Relaxed crystal structures

Ti3Cr4As7 (R-3m), relaxed in r2SCAN:
{"group": "R-3m", "cell": {"a": 3.645, "c": 62.767}, "sites": [["Ti", "3a", 0, 0, 0], ["Ti", "6c", 0, 0, 0.1437], ["Cr", "6c", 0, 0, 0.0485], ["Cr", "6c", 0, 0, 0.0953], ["As", "6c", 0, 0, 0.3085], ["As", "6c", 0, 0, 0.4053], ["As", "6c", 0, 0, 0.2146], ["As", "3b", 0, 0, 0.5]]}
